Relaxed structures: Pnma GaO2H(100) on C2/m Ga2O3(100)

4 cells of GaO2H(100) on 3 of Ga2O3(100), with [010] along [010]; the film is strained by +2.4% and −2.8% in the plane and +0.3% along its normal. The learned potential PET-MAD placed the film on the substrate, for up to three pairs of terminations. DFT then relaxed up to 6 Å on each side of the interface, with the rest of the substrate held and the rest of the film rigid, and the same atoms of each slab alone.

The interface (80 Ga, 32 H and 136 O atoms), relaxed in r2SCAN+rVV10:
248
Lattice="3.0397 0 0 0 17.4209 0 0 0 56" pbc="T T F"
O 1.518 1.219 6.95
O 1.518 7.026 6.95
O 1.518 12.833 6.95
O 1.52 4.522 6.968
O 1.52 10.329 6.968
O 1.52 16.136 6.968
Ga 3.038 5.777 7.227
Ga 3.038 11.584 7.227
Ga 3.038 17.391 7.227
Ga 1.519 2.866 7.827
Ga 1.519 8.673 7.827
Ga 1.519 14.48 7.827
O 3.039 2.854 8.889
O 3.039 8.661 8.889
O 3.039 14.468 8.889
O 0 5.8 9.117
O 0 11.607 9.117
O 0 17.414 9.117
Ga 1.52 5.769 10.132
Ga 1.52 11.575 10.132
Ga 1.52 17.382 10.132
Ga 3.038 2.958 10.838
Ga 3.038 8.765 10.838
Ga 3.038 14.572 10.838
O 1.519 1.573 11.042
O 1.518 4.153 10.973
O 1.519 7.38 11.042
O 1.518 9.96 10.973
O 1.519 13.187 11.042
O 1.518 15.767 10.973
O 0 0.141 12.95
O 0 2.749 12.862
O 0 5.948 12.95
O 0 8.556 12.862
O 0 11.755 12.95
O 0 14.363 12.862
Ga 1.52 1.353 13.03
Ga 1.52 7.16 13.03
Ga 1.52 12.967 13.03
Ga 0 4.341 13.837
Ga 0 10.148 13.837
Ga 0 15.955 13.837
O 1.52 4.299 14.876
O 1.52 10.106 14.876
O 1.52 15.913 14.876
O 1.52 1.485 14.96
O 1.52 7.292 14.96
O 1.52 13.099 14.96
Ga 0 1.442 15.999
Ga 0 7.249 15.999
Ga 0 13.056 15.999
Ga 1.52 4.431 16.806
Ga 1.52 10.237 16.806
Ga 1.52 16.044 16.806
O 0 5.643 16.886
O 0 11.45 16.886
O 0 17.256 16.886
O 0 3.035 16.974
O 0 8.842 16.974
O 0 14.649 16.974
O 1.52 4.206 18.803
O 1.52 10.013 18.803
O 1.52 15.82 18.803
O 1.52 1.599 18.891
O 1.52 7.405 18.891
O 1.52 13.213 18.891
Ga 0 2.811 18.971
Ga 0 8.618 18.971
Ga 0 14.425 18.971
Ga 1.52 5.799 19.779
Ga 1.52 11.606 19.779
Ga 1.52 17.413 19.779
O 0 5.756 20.817
O 0 11.563 20.817
O 0 17.37 20.817
O 0 2.942 20.901
O 0 8.749 20.901
O 0 14.556 20.901
Ga 1.52 2.9 21.94
Ga 1.52 8.707 21.94
Ga 1.52 14.514 21.94
Ga 0 0.081 22.748
Ga 0 5.888 22.748
Ga 0 11.695 22.748
O 1.52 1.293 22.828
O 1.52 7.1 22.828
O 1.52 12.907 22.828
O 1.52 4.492 22.916
O 1.52 10.299 22.916
O 1.52 16.106 22.916
O 0 5.649 24.723
O 3.039 17.303 24.72
O 0 3.033 24.81
O 3.039 11.473 24.772
O 3.039 14.687 24.807
Ga 1.52 4.239 24.895
O 3.039 8.948 24.862
Ga 1.52 15.891 24.87
Ga 1.52 10.13 25.033
Ga 0 7.283 25.59
Ga 3.039 1.448 25.724
Ga 0 13.091 25.693
O 1.52 7.307 26.592
O 1.52 12.974 26.686
O 1.519 16.117 26.745
O 1.519 1.438 26.781
O 1.52 4.319 26.812
O 1.52 10.167 27.1
Ga 3.039 16.054 27.761
Ga 0 4.308 27.851
Ga 0 10.214 28.202
Ga 1.519 7.184 28.448
O 3.039 6.009 28.545
O 3.038 14.417 28.498
Ga 1.519 13.203 28.583
Ga 1.52 1.464 28.711
O 3.039 0.079 28.903
O 0 2.758 28.87
O 3.039 8.408 28.967
O 3.038 11.926 29.024
O 1.52 9.83 30.441
O 1.519 5.123 30.538
O 1.523 13.824 30.541
O 1.521 1.163 30.638
H 1.522 14.809 30.666
H 1.519 6.084 30.783
H 1.521 10.713 30.89
H 1.522 2.077 31.123
Ga 0 8.749 31.143
Ga 0.001 0.011 31.247
Ga 3.039 4.328 31.451
Ga 0.004 12.952 31.476
O 1.52 7.553 31.644
O 1.521 16.262 31.676
O 1.519 3.19 31.966
O 1.523 11.888 31.96
O 3.039 1.004 32.947
O 0.001 9.704 32.895
O 0.005 14.141 32.936
O 3.038 5.441 32.959
Ga 1.518 6.558 33.375
Ga 1.525 15.238 33.39
Ga 1.519 2.079 33.5
Ga 1.521 10.749 33.467
H 3.036 8.549 33.85
H 0.007 17.253 33.887
H 3.039 4.171 34.026
H 0.001 12.857 34.029
O 3.039 3.224 34.339
O 3.037 7.612 34.258
O 0.001 11.91 34.328
O 0.005 16.307 34.268
O 1.52 1.462 35.358
O 1.52 5.817 35.358
O 1.52 10.173 35.358
O 1.52 14.528 35.358
H 1.52 0.533 35.733
H 1.52 4.888 35.733
H 1.52 9.243 35.733
H 1.52 13.599 35.733
Ga 0.002 2.58 36.223
Ga 0.002 6.935 36.223
Ga 0.002 11.29 36.223
Ga 0.002 15.645 36.223
O 1.522 3.658 36.751
O 1.522 8.013 36.751
O 1.522 12.368 36.751
O 1.522 16.724 36.751
O 0.002 1.478 37.81
O 0.002 5.833 37.81
O 0.002 10.188 37.81
O 0.002 14.543 37.81
Ga 1.522 0.403 38.334
Ga 1.522 4.758 38.334
Ga 1.522 9.114 38.334
Ga 1.522 13.469 38.334
H 0 2.717 38.813
H 0 7.073 38.813
H 0 11.428 38.813
H 0 15.783 38.813
O 0.001 3.644 39.192
O 0.001 7.999 39.192
O 0.001 12.354 39.192
O 0.001 16.709 39.192
O 1.523 1.028 40.256
O 1.523 5.384 40.256
O 1.523 9.739 40.256
O 1.523 14.094 40.256
H 1.523 1.955 40.636
H 1.523 6.31 40.636
H 1.523 10.665 40.636
H 1.523 15.021 40.636
Ga 0.001 4.277 41.113
Ga 0.001 8.632 41.113
Ga 0.001 12.987 41.113
Ga 0.001 17.342 41.113
O 1.521 3.206 41.64
O 1.521 7.561 41.64
O 1.521 11.916 41.64
O 1.521 16.271 41.64
O 0.001 1.023 42.695
O 0.001 5.378 42.695
O 0.001 9.733 42.695
O 0.001 14.088 42.695
Ga 1.521 2.1 43.226
Ga 1.521 6.455 43.226
Ga 1.521 10.81 43.226
Ga 1.521 15.165 43.226
H 0.002 4.139 43.716
H 0.002 8.494 43.716
H 0.002 12.849 43.716
H 0.002 17.204 43.716
O 0.002 3.211 44.094
O 0.002 7.566 44.094
O 0.002 11.921 44.094
O 0.002 16.276 44.094
O 1.52 1.45 45.147
O 1.52 5.805 45.147
O 1.52 10.16 45.147
O 1.52 14.515 45.147
H 1.519 0.505 45.49
H 1.519 4.86 45.49
H 1.519 9.215 45.49
H 1.519 13.57 45.49
Ga 0.001 2.548 46.018
Ga 0.001 6.904 46.018
Ga 0.001 11.259 46.018
Ga 0.001 15.614 46.018
O 1.522 3.651 46.487
O 1.522 8.007 46.487
O 1.522 12.362 46.487
O 1.522 16.717 46.487
O 3.039 1.53 47.64
O 3.039 5.885 47.64
O 3.039 10.24 47.64
O 3.039 14.595 47.64
Ga 1.521 0.351 48.05
Ga 1.521 4.706 48.05
Ga 1.521 9.061 48.05
Ga 1.521 13.416 48.05
H 0.002 2.94 48.861
H 0.002 7.295 48.861
H 0.002 11.651 48.861
H 0.002 16.006 48.861
O 0.002 3.902 49.045
O 0.002 8.257 49.045
O 0.002 12.612 49.045
O 0.002 16.968 49.045

The strained slab of Pnma GaO2H(100) alone (32 Ga, 32 H and 64 O atoms), relaxed in r2SCAN+rVV10:
128
Lattice="3.0397 0 0 0 17.4209 0 0 0 32" pbc="T T F"
O 1.52 0.801 6.689
O 1.522 5.157 6.686
O 1.52 9.511 6.686
O 1.518 13.867 6.683
H 1.519 1.764 6.859
H 1.522 6.121 6.855
H 1.521 10.475 6.856
H 1.517 14.831 6.853
Ga 0.002 4.351 7.675
Ga 0 8.708 7.674
Ga 3.038 13.062 7.673
Ga 0 17.417 7.675
O 1.522 3.172 8.097
O 1.52 7.533 8.098
O 1.518 11.885 8.097
O 1.52 16.242 8.098
O 0 1.049 9.238
O 0.002 5.404 9.239
O 3.039 9.762 9.236
O 0.002 14.117 9.235
Ga 1.52 2.147 9.709
Ga 1.522 6.504 9.709
Ga 1.519 10.86 9.709
Ga 1.522 15.213 9.709
H 0 4.194 10.248
H 0.003 8.552 10.248
H 3.037 12.906 10.248
H 0.003 17.259 10.246
O 0 3.246 10.582
O 0.002 7.604 10.582
O 3.039 11.958 10.582
O 0.003 16.311 10.581
O 1.52 1.485 11.632
O 1.52 5.84 11.632
O 1.52 10.195 11.632
O 1.52 14.55 11.632
H 1.52 0.555 12.008
H 1.52 4.911 12.008
H 1.52 9.266 12.008
H 1.52 13.621 12.008
Ga 0.003 2.602 12.498
Ga 0.003 6.957 12.498
Ga 0.003 11.313 12.498
Ga 0.003 15.668 12.498
O 1.522 3.68 13.026
O 1.522 8.036 13.026
O 1.522 12.391 13.026
O 1.522 16.746 13.026
O 0.003 1.5 14.085
O 0.003 5.855 14.085
O 0.003 10.211 14.085
O 0.003 14.566 14.085
Ga 1.522 0.425 14.608
Ga 1.522 4.781 14.608
Ga 1.522 9.136 14.608
Ga 1.522 13.491 14.608
H 0.001 2.74 15.087
H 0.001 7.095 15.087
H 0.001 11.45 15.087
H 0.001 15.805 15.087
O 0.002 3.666 15.467
O 0.002 8.021 15.467
O 0.002 12.377 15.467
O 0.002 16.732 15.467
O 1.524 1.051 16.53
O 1.524 5.406 16.53
O 1.524 9.761 16.53
O 1.524 14.117 16.53
H 1.524 1.977 16.911
H 1.524 6.332 16.911
H 1.524 10.688 16.911
H 1.524 15.043 16.911
Ga 0.001 4.299 17.388
Ga 0.001 8.654 17.388
Ga 0.001 13.01 17.388
Ga 0.001 17.365 17.388
O 1.522 3.228 17.915
O 1.522 7.583 17.915
O 1.522 11.939 17.915
O 1.522 16.294 17.915
O 0.002 1.045 18.97
O 0.002 5.4 18.97
O 0.002 9.756 18.97
O 0.002 14.111 18.97
Ga 1.521 2.122 19.501
Ga 1.521 6.478 19.501
Ga 1.521 10.833 19.501
Ga 1.521 15.188 19.501
H 0.002 4.161 19.99
H 0.002 8.516 19.99
H 0.002 12.871 19.99
H 0.002 17.227 19.99
O 0.002 3.233 20.369
O 0.002 7.588 20.369
O 0.002 11.944 20.369
O 0.002 16.299 20.369
O 1.521 1.472 21.422
O 1.521 5.827 21.422
O 1.521 10.183 21.422
O 1.521 14.538 21.422
H 1.519 0.527 21.764
H 1.519 4.882 21.764
H 1.519 9.238 21.764
H 1.519 13.593 21.764
Ga 0.001 2.571 22.293
Ga 0.001 6.926 22.293
Ga 0.001 11.281 22.293
Ga 0.001 15.636 22.293
O 1.522 3.674 22.761
O 1.522 8.029 22.761
O 1.522 12.384 22.761
O 1.522 16.739 22.761
O 3.039 1.552 23.914
O 3.039 5.907 23.914
O 3.039 10.262 23.914
O 3.039 14.618 23.914
Ga 1.521 0.373 24.325
Ga 1.521 4.728 24.325
Ga 1.521 9.084 24.325
Ga 1.521 13.439 24.325
H 0.002 2.962 25.135
H 0.002 7.318 25.135
H 0.002 11.673 25.135
H 0.002 16.028 25.135
O 0.003 3.924 25.32
O 0.003 8.28 25.32
O 0.003 12.635 25.32
O 0.003 16.99 25.32
